Relaxed structures from a DFT study of gaseous Te(NH2); name: amidotellurium

They can include metastable forms and fragments. An ion may have rearranged or come apart. Learned potentials proposed many of the starting structures.

The neutral form of Te(NH2) (2 H, 1 N and 1 Te atoms, doublet), relaxed in ωB97X-D3(BJ):
4
pbc="F F F"
Te 1.381 -0.938 -0.451
N -0.241 0.03 0.095
H -0.251 0.549 0.957
H -0.888 0.36 -0.601

The cation of Te(NH2) (2 H, 1 N and 1 Te atoms, charge +1, triplet), relaxed in ωB97X-D3(BJ):
4
pbc="F F F"
Te 1.455 0.73 -0.522
N -0.179 -0.09 0.064
H -0.485 -0.991 -0.283
H -0.791 0.351 0.74

The anion of Te(NH2) (2 H, 1 N and 1 Te atoms, charge -1, singlet), relaxed in ωB97X-D3(BJ):
4
pbc="F F F"
Te 1.423 -0.903 -0.461
N -0.436 -0.109 0.193
H -0.19 0.605 0.872
H -0.798 0.406 -0.603
